Relaxed structures from a DFT study of the gas-phase reaction MoOF4 + SiH(OSiH3)3 → MoH(O)F3 + SiF(OSiH3)3; second reactant: a molecular model of a hydride, surface modeled: silica

They can include metastable forms and fragments. Learned potentials proposed many of the starting structures.

The products' complex (4 F, 10 H, 1 Mo, 4 O and 4 Si atoms, singlet), relaxed in ωB97X-D3(BJ):
23
pbc="F F F"
Mo 2.632 -0.466 1.486
F 1.604 -1.669 0.511
F 3.075 0.426 -0.087
F 0.629 0.924 0.815
F 2.84 1.006 2.555
O 3.789 -1.469 2.07
Si 1.29 0.338 -2.739
H 0.612 0.296 -4.057
H 1.904 1.67 -2.532
H 2.311 -0.731 -2.668
O 0.142 0.062 -1.588
Si -0.547 0.49 -0.215
H 1.35 -0.737 2.545
O -1.359 -0.711 0.468
Si -1.399 -2.357 0.614
H -2.828 -2.742 0.712
H -0.691 -2.758 1.851
H -0.787 -2.99 -0.577
O -1.485 1.783 -0.38
Si -2.951 2.293 0.184
H -2.964 2.239 1.667
H -4.022 1.421 -0.356
H -3.145 3.685 -0.279

The reactants' complex (4 F, 10 H, 1 Mo, 4 O and 4 Si atoms, singlet), relaxed in ωB97X-D3(BJ):
23
pbc="F F F"
Mo -0.106 -1.55 2.531
F -1.946 -1.703 2.454
F 1.581 -0.975 2.001
F -0.343 0.102 3.314
F -0.002 -2.832 1.208
O 0.254 -2.454 3.845
Si 2.572 -0.739 -1.006
H 3.044 -0.609 -2.406
H 3.731 -0.725 -0.084
H 1.798 -1.993 -0.85
O 1.595 0.556 -0.704
Si 0.389 1.066 0.236
H 0.856 1.662 1.486
O -0.532 2.115 -0.584
Si -0.797 2.664 -2.115
H -2.256 2.609 -2.377
H -0.077 1.815 -3.095
H -0.318 4.064 -2.212
O -0.608 -0.231 0.595
Si -1.944 -0.632 -0.352
H -1.601 -0.297 -1.756
H -3.107 0.163 0.095
H -2.182 -2.08 -0.224
